Relaxed crystal structures

Ge3SbTe6 (P21/m), relaxed in r2SCAN+rVV10:
{"group": "P2_1/m", "cell": {"a": 13.236, "b": 4.148, "c": 12.847, "beta": 122.54}, "sites": [["Ge", "2e", -0.0117, 0.25, 0.1563], ["Ge", "2e", 0.356, 0.25, 0.9213], ["Ge", "2e", 0.7966, 0.25, 0.5316], ["Sb", "2e", 0.3715, 0.25, 0.3204], ["Te", "2e", 0.1648, 0.25, 0.9607], ["Te", "2e", 0.3862, 0.25, 0.55], ["Te", "2e", 0.5542, 0.25, 0.8988], ["Te", "2e", 0.7492, 0.25, 0.2796], ["Te", "2e", 0.8102, 0.25, 0.776], ["Te", "2e", 1.0013, 0.25, 0.3717]]}

SbAs3Te6 (P21/m), relaxed in r2SCAN+rVV10:
{"group": "P2_1/m", "cell": {"a": 14.728, "b": 4.086, "c": 10.168, "beta": 95.55}, "sites": [["Sb", "2e", 0.9461, 0.25, 0.1413], ["As", "2e", 0.5436, 0.25, 0.8601], ["As", "2e", 0.3698, 0.25, 0.435], ["As", "2e", 0.1297, 0.25, 0.5514], ["Te", "2e", 0.7817, 0.25, 0.3032], ["Te", "2e", 0.7136, 0.25, 0.7108], ["Te", "2e", 0.5279, 0.25, 0.3341], ["Te", "2e", 0.9695, 0.25, 0.6523], ["Te", "2e", 0.133, 0.25, 0.0463], ["Te", "2e", 0.3803, 0.25, 0.9679]]}

InSbTe3 (R3m), relaxed in r2SCANh:
{"group": "R3m", "cell": {"a": 4.284, "c": 31.408}, "sites": [["In", "3a", 0, 0, 0], ["Sb", "3a", 0, 0, 0.2083], ["Te", "3a", 0, 0, 0.3803], ["Te", "3a", 0, 0, 0.6053], ["Te", "3a", 0, 0, 0.822]]}

SnSb2Te3 (P-3m1), relaxed in r2SCAN+rVV10:
{"group": "P-3m1", "cell": {"a": 4.248, "c": 24.48}, "sites": [["Sn", "2d", "1/3", "2/3", 0.2062], ["Sb", "2c", 0, 0, 0.3691], ["Sb", "2d", "1/3", "2/3", 0.9683], ["Te", "2c", 0, 0, 0.1368], ["Te", "2d", "1/3", "2/3", 0.4402], ["Te", "2d", "1/3", "2/3", 0.711]]}

SnSb2Te3 (P3m1), relaxed in r2SCAN+rVV10:
{"group": "P3m1", "cell": {"a": 4.354, "c": 35.201}, "sites": [["Sb", "1a", 0, 0, 0], ["Sb", "1b", "1/3", "2/3", 0.0428], ["Te", "1c", "2/3", "1/3", 0.1147], ["Sb", "1a", 0, 0, 0.1619], ["Te", "1b", "1/3", "2/3", 0.2176], ["Sn", "1c", "2/3", "1/3", 0.2709], ["Te", "1a", 0, 0, 0.324], ["Sb", "1b", "1/3", "2/3", 0.3799], ["Te", "1c", "2/3", "1/3", 0.4268], ["Te", "1a", 0, 0, 0.5092], ["Sb", "1b", "1/3", "2/3", 0.5559], ["Te", "1c", "2/3", "1/3", 0.612], ["Sn", "1a", 0, 0, 0.6646], ["Te", "1b", "1/3", "2/3", 0.7186], ["Sn", "1c", "2/3", "1/3", 0.7724], ["Te", "1a", 0, 0, 0.8252], ["Sb", "1b", "1/3", "2/3", 0.8811], ["Te", "1c", "2/3", "1/3", 0.9282]]}
